Relaxed structures: R-3m RbLuS2(0001) on Pm-3m SrTiO3(100)

6 cells of RbLuS2(0001) on 5 of SrTiO3(100), with [11-20] along [010]; the film is strained by −1.2% and −4.9% in the plane and +2.2% along its normal. The learned potential PET-MAD placed the film on the substrate, for up to three pairs of terminations. DFT then relaxed up to 6 Å on each side of the interface, with the rest of the substrate held and the rest of the film rigid, and the same atoms of each slab alone.

The interface (18 Lu, 75 O, 18 Rb, 36 S, 25 Sr and 25 Ti atoms), relaxed in r2SCAN+rVV10:
197
Lattice="3.902 0 0 0 19.5099 0 0 0 56" pbc="T T F"
O 1.948 1.948 6.659
O 1.948 5.85 6.659
O 1.948 9.752 6.659
O 1.948 13.654 6.659
O 1.948 17.556 6.659
Sr 0.004 0.002 6.868
Sr 0.004 3.904 6.868
Sr 0.004 7.806 6.868
Sr 0.004 11.708 6.868
Sr 0.004 15.61 6.868
O 3.901 1.949 8.605
Ti 1.952 1.952 8.56
O 1.95 3.9 8.604
Ti 1.952 5.854 8.56
O 3.901 5.851 8.605
O 1.95 7.802 8.604
Ti 1.952 9.756 8.56
O 3.901 9.753 8.605
O 1.95 11.704 8.604
Ti 1.952 13.658 8.56
O 3.901 13.655 8.605
O 1.95 15.606 8.604
Ti 1.952 17.56 8.56
O 3.901 17.557 8.605
O 1.95 19.508 8.604
Sr 0.002 0.001 10.613
O 1.95 1.949 10.571
Sr 0.002 3.903 10.613
O 1.95 5.851 10.571
Sr 0.002 7.805 10.613
O 1.95 9.753 10.571
Sr 0.002 11.707 10.613
O 1.95 13.655 10.571
Sr 0.002 15.609 10.613
O 1.95 17.557 10.571
O 1.951 0 12.506
O 0 1.951 12.506
Ti 1.951 1.951 12.506
O 1.951 3.902 12.506
O 0 5.853 12.506
Ti 1.951 5.853 12.506
O 1.951 7.804 12.506
O 0 9.755 12.506
Ti 1.951 9.755 12.506
O 1.951 11.706 12.506
O 0 13.657 12.506
Ti 1.951 13.657 12.506
O 1.951 15.608 12.506
O 0 17.559 12.506
Ti 1.951 17.559 12.506
Sr 0 0 14.457
O 1.951 1.951 14.457
Sr 0 3.902 14.457
O 1.951 5.853 14.457
Sr 0 7.804 14.457
O 1.951 9.755 14.457
Sr 0 11.706 14.457
O 1.951 13.657 14.457
Sr 0 15.608 14.457
O 1.951 17.559 14.457
O 1.951 0 16.408
O 0 1.951 16.408
Ti 1.951 1.951 16.408
O 1.951 3.902 16.408
O 0 5.853 16.408
Ti 1.951 5.853 16.408
O 1.951 7.804 16.408
O 0 9.755 16.408
Ti 1.951 9.755 16.408
O 1.951 11.706 16.408
O 0 13.657 16.408
Ti 1.951 13.657 16.408
O 1.951 15.608 16.408
O 0 17.559 16.408
Ti 1.951 17.559 16.408
Sr 0 0 18.359
O 1.951 1.951 18.359
Sr 0 3.902 18.359
O 1.951 5.853 18.359
Sr 0 7.804 18.359
O 1.951 9.755 18.359
Sr 0 11.706 18.359
O 1.951 13.657 18.359
Sr 0 15.608 18.359
O 1.951 17.559 18.359
O 1.957 0.002 20.341
O 0.006 1.955 20.312
Ti 1.943 1.952 20.258
O 1.957 3.911 20.302
O 0.005 5.855 20.341
Ti 1.944 5.851 20.262
O 1.957 7.798 20.31
Ti 1.942 9.748 20.265
O 0.005 9.755 20.318
O 1.957 11.707 20.346
O 0.004 13.655 20.326
Ti 1.94 13.661 20.267
O 1.958 15.607 20.278
Ti 1.941 17.546 20.258
O 0.005 17.564 20.314
O 1.963 2.024 22.26
Sr 3.895 3.891 22.333
O 1.96 5.849 22.312
O 1.962 9.7 22.275
Sr 3.888 11.715 22.322
O 1.96 13.739 22.29
Sr 3.884 15.595 22.339
O 1.962 17.487 22.265
Sr 3.893 19.489 22.299
Sr 3.892 7.8 22.351
O 1.982 0.017 24.085
Ti 1.928 1.886 24.062
Ti 1.934 5.825 24.122
Ti 1.917 9.775 24.082
O 1.982 11.726 24.105
Ti 1.903 13.631 24.111
Ti 1.912 17.549 24.075
O 0.03 1.96 24.179
O 0.033 9.77 24.207
O 0.04 13.692 24.226
O 0.036 17.583 24.19
O 1.981 3.92 24.315
O 0.029 5.868 24.305
O 1.982 7.823 24.31
O 1.989 15.644 24.334
Rb 0.007 3.522 26.622
Rb 0.009 7.955 26.606
Rb 0.009 15.864 26.658
S 1.96 2.276 28.804
S 0.007 18.451 28.808
S 0.01 5.593 28.891
S 1.961 8.76 28.941
S 0.009 12.048 28.867
S 1.96 15.193 28.958
Lu 0.009 1.159 30.24
Lu 1.961 4.454 30.325
Lu 1.96 10.999 30.288
Lu 1.959 17.456 30.305
Lu 0.01 7.737 30.437
Lu 0.009 14.166 30.412
S 1.96 0.146 31.792
S 0.009 3.358 31.796
S 1.961 6.619 31.885
S 0.009 9.935 31.86
S 1.96 13.129 31.905
S 0.008 16.407 31.855
Rb 1.96 2.355 34.225
Rb 0.009 5.607 34.225
Rb 1.96 8.859 34.225
Rb 0.009 12.11 34.225
Rb 1.96 15.362 34.225
Rb 0.009 18.614 34.225
S 0.007 1.258 36.622
S 1.959 4.51 36.622
S 0.007 7.762 36.622
S 1.959 11.013 36.622
S 0.007 14.265 36.622
S 1.959 17.517 36.622
Lu 1.96 0.188 38.11
Lu 0.009 3.44 38.11
Lu 1.96 6.691 38.11
Lu 0.009 9.943 38.11
Lu 1.96 13.195 38.11
Lu 0.009 16.446 38.11
S 1.96 2.368 39.599
S 0.009 5.62 39.599
S 1.96 8.871 39.599
S 0.009 12.123 39.599
S 1.96 15.375 39.599
S 0.009 18.626 39.599
Rb 0.009 1.272 41.993
Rb 1.96 4.523 41.993
Rb 0.009 7.775 41.993
Rb 1.96 11.026 41.993
Rb 0.009 14.278 41.993
Rb 1.96 17.53 41.993
S 1.957 0.223 44.325
S 0.006 3.477 44.333
S 1.957 6.726 44.325
S 0.006 9.98 44.333
S 1.957 13.229 44.325
S 0.006 16.484 44.333
Lu 1.955 2.396 45.839
Lu 0.004 5.674 45.829
Lu 1.955 8.9 45.839
Lu 0.004 12.178 45.829
Lu 1.955 15.403 45.839
Lu 0.004 18.681 45.829
S 0.007 1.331 47.331
S 1.956 4.618 47.322
S 0.007 7.835 47.331
S 1.956 11.122 47.322
S 0.007 14.338 47.331
S 1.956 17.625 47.322
Rb 0.007 3.544 49.43
Rb 0.007 10.047 49.43
Rb 0.007 16.55 49.43

The strained slab of R-3m RbLuS2(0001) alone (18 Lu, 18 Rb and 36 S atoms), relaxed in r2SCAN+rVV10:
72
Lattice="3.902 0 0 0 19.5099 0 0 0 35.84" pbc="T T F"
Rb 0.011 3.285 6.638
Rb 0.012 9.789 6.638
Rb 0.011 16.293 6.638
S 1.963 2.23 8.701
S 0.012 5.524 8.678
S 1.963 8.734 8.701
S 0.012 12.027 8.678
S 1.963 15.237 8.701
S 0.012 18.53 8.678
Lu 0.012 1.172 10.188
Lu 1.963 4.458 10.164
Lu 0.012 7.675 10.188
Lu 1.963 10.962 10.164
Lu 0.012 14.178 10.188
Lu 1.963 17.465 10.164
S 1.963 0.127 11.669
S 0.012 3.379 11.653
S 1.963 6.631 11.669
S 0.012 9.882 11.653
S 1.963 13.134 11.668
S 0.012 16.385 11.653
Rb 1.964 2.341 14.038
Rb 0.013 5.593 14.038
Rb 1.964 8.844 14.038
Rb 0.013 12.096 14.038
Rb 1.964 15.348 14.038
Rb 0.013 18.599 14.038
S 0.011 1.244 16.436
S 1.962 4.496 16.436
S 0.011 7.747 16.436
S 1.962 10.999 16.436
S 0.011 14.251 16.436
S 1.962 17.502 16.436
Lu 1.964 0.174 17.924
Lu 0.013 3.425 17.924
Lu 1.964 6.677 17.924
Lu 0.013 9.929 17.924
Lu 1.964 13.18 17.924
Lu 0.013 16.432 17.924
S 1.963 2.354 19.412
S 0.013 5.605 19.412
S 1.963 8.857 19.412
S 0.013 12.109 19.412
S 1.963 15.36 19.412
S 0.013 18.612 19.412
Rb 0.013 1.257 21.806
Rb 1.964 4.509 21.806
Rb 0.013 7.76 21.806
Rb 1.964 11.012 21.806
Rb 0.013 14.264 21.806
Rb 1.964 17.515 21.806
S 1.961 0.208 24.139
S 0.01 3.463 24.147
S 1.961 6.712 24.139
S 0.01 9.966 24.147
S 1.961 13.215 24.139
S 0.01 16.469 24.147
Lu 0.008 5.66 25.642
Lu 0.008 12.163 25.642
Lu 0.008 18.666 25.642
Lu 1.959 2.382 25.653
Lu 1.959 8.885 25.653
Lu 1.959 15.389 25.653
S 0.011 1.317 27.145
S 1.96 4.604 27.136
S 0.011 7.82 27.145
S 1.96 11.107 27.136
S 0.011 14.324 27.145
S 1.96 17.611 27.136
Rb 0.011 3.529 29.244
Rb 0.011 10.033 29.244
Rb 0.011 16.536 29.244

The interface (18 Lu, 75 O, 18 Rb, 36 S, 25 Sr and 25 Ti atoms), relaxed in r2SCAN+rVV10:
197
Lattice="3.902 0 0 0 19.5099 0 0 0 57.6" pbc="T T F"
O 1.989 0.035 7.218
O 0.046 1.98 7.224
O 1.989 3.937 7.218
O 0.046 5.881 7.224
O 1.989 7.839 7.218
O 0.046 9.783 7.224
O 1.989 11.741 7.218
O 0.046 13.685 7.224
O 1.989 15.643 7.218
O 0.046 17.587 7.224
Ti 1.89 1.905 7.312
Ti 1.89 5.806 7.312
Ti 1.89 9.708 7.312
Ti 1.89 13.61 7.312
Ti 1.89 17.512 7.312
Sr 3.867 3.886 9.052
Sr 3.867 7.787 9.052
Sr 3.867 11.69 9.052
Sr 3.867 15.591 9.052
Sr 3.867 19.494 9.052
O 1.97 1.957 9.152
O 1.97 5.859 9.152
O 1.97 9.761 9.152
O 1.97 13.663 9.152
O 1.97 17.565 9.152
O 1.979 0 11.103
Ti 1.908 1.948 11.12
O 0.022 1.952 11.102
O 1.979 3.902 11.103
Ti 1.908 5.85 11.12
O 0.022 5.854 11.102
O 1.979 7.804 11.103
O 0.022 9.756 11.102
Ti 1.908 9.752 11.12
O 1.979 11.707 11.103
O 0.022 13.658 11.102
Ti 1.908 13.654 11.12
O 1.979 15.608 11.103
O 0.022 17.56 11.102
Ti 1.908 17.556 11.12
Sr 0 0 13.042
O 1.951 1.951 13.042
Sr 0 3.902 13.042
O 1.951 5.853 13.042
Sr 0 7.804 13.042
O 1.951 9.755 13.042
Sr 0 11.706 13.042
O 1.951 13.657 13.042
Sr 0 15.608 13.042
O 1.951 17.559 13.042
O 1.951 0 14.993
O 0 1.951 14.993
Ti 1.951 1.951 14.993
O 1.951 3.902 14.993
O 0 5.853 14.993
Ti 1.951 5.853 14.993
O 1.951 7.804 14.993
O 0 9.755 14.993
Ti 1.951 9.755 14.993
O 1.951 11.706 14.993
O 0 13.657 14.993
Ti 1.951 13.657 14.993
O 1.951 15.608 14.993
O 0 17.559 14.993
Ti 1.951 17.559 14.993
Sr 0 0 16.944
O 1.951 1.951 16.944
Sr 0 3.902 16.944
O 1.951 5.853 16.944
Sr 0 7.804 16.944
O 1.951 9.755 16.944
Sr 0 11.706 16.944
O 1.951 13.657 16.944
Sr 0 15.608 16.944
O 1.951 17.559 16.944
O 1.951 0 18.895
O 0 1.951 18.895
Ti 1.951 1.951 18.895
O 1.951 3.902 18.895
O 0 5.853 18.895
Ti 1.951 5.853 18.895
O 1.951 7.804 18.895
O 0 9.755 18.895
Ti 1.951 9.755 18.895
O 1.951 11.706 18.895
O 0 13.657 18.895
Ti 1.951 13.657 18.895
O 1.951 15.608 18.895
O 0 17.559 18.895
Ti 1.951 17.559 18.895
Sr 0 0.002 20.806
O 1.951 1.926 20.848
Sr 0 3.897 20.791
O 1.952 5.864 20.829
Sr 0 7.814 20.798
Sr 0 11.698 20.798
O 1.952 13.642 20.83
Sr 0.001 15.615 20.79
O 1.952 17.585 20.846
O 1.952 9.757 20.851
O 0.001 1.943 22.823
O 1.952 3.9 22.76
O 0.001 5.86 22.778
Ti 1.952 5.859 22.822
O 1.953 7.807 22.817
O 0.002 9.757 22.835
O 1.952 11.705 22.826
O 0.001 13.651 22.779
Ti 1.952 13.658 22.822
O 1.952 15.61 22.753
O 0.001 17.569 22.819
O 1.952 0 22.873
Ti 1.954 1.954 22.86
Ti 1.95 9.759 22.87
Ti 1.952 17.563 22.857
Sr 0.002 3.939 24.501
Sr 0.002 15.58 24.496
Sr 0.003 0.001 24.607
Sr 0 7.764 24.561
Sr 0 11.756 24.569
O 1.953 5.818 24.722
O 1.952 13.701 24.722
O 1.951 2.017 24.78
O 1.953 9.749 24.793
O 1.952 17.486 24.775
Rb 1.977 3.122 27.748
Rb 1.977 16.283 27.723
Rb 1.979 9.689 27.754
S 0.029 2.147 29.844
S 1.981 5.439 29.793
S 0.03 8.648 29.832
S 1.981 11.951 29.79
S 0.029 15.178 29.798
S 1.98 18.479 29.799
Lu 1.98 1.103 31.333
Lu 0.03 4.387 31.279
Lu 1.981 7.593 31.31
Lu 0.03 10.887 31.279
Lu 1.98 14.111 31.284
Lu 0.029 17.394 31.275
S 0.03 0.046 32.804
S 1.981 3.311 32.784
S 0.03 6.553 32.797
S 1.981 9.809 32.774
S 0.03 13.068 32.777
S 1.981 16.314 32.764
Rb 0.032 2.269 35.16
Rb 1.983 5.52 35.16
Rb 0.032 8.772 35.16
Rb 1.983 12.024 35.16
Rb 0.032 15.275 35.16
Rb 1.983 18.527 35.16
S 1.982 1.172 37.557
S 0.031 4.423 37.557
S 1.982 7.675 37.557
S 0.031 10.927 37.557
S 1.982 14.178 37.557
S 0.031 17.43 37.557
Lu 0.032 0.101 39.046
Lu 1.983 3.353 39.046
Lu 0.032 6.605 39.046
Lu 1.983 9.856 39.046
Lu 0.032 13.108 39.046
Lu 1.983 16.36 39.046
S 0.032 2.281 40.534
S 1.983 5.533 40.534
S 0.032 8.785 40.534
S 1.983 12.036 40.534
S 0.032 15.288 40.534
S 1.983 18.54 40.534
Rb 1.983 1.185 42.928
Rb 0.032 4.436 42.928
Rb 1.983 7.688 42.928
Rb 0.032 10.94 42.928
Rb 1.983 14.191 42.928
Rb 0.032 17.443 42.928
S 0.029 0.136 45.261
S 1.981 3.39 45.269
S 0.029 6.639 45.261
S 1.981 9.894 45.269
S 0.029 13.142 45.261
S 1.981 16.397 45.269
Lu 0.028 2.31 46.775
Lu 1.979 5.588 46.764
Lu 0.028 8.813 46.775
Lu 1.979 12.091 46.764
Lu 0.028 15.316 46.775
Lu 1.979 18.594 46.764
S 1.982 1.245 48.266
S 0.029 4.532 48.258
S 1.982 7.748 48.266
S 0.029 11.035 48.258
S 1.982 14.251 48.266
S 0.029 17.538 48.258
Rb 1.982 3.457 50.366
Rb 1.982 9.96 50.366
Rb 1.982 16.463 50.366
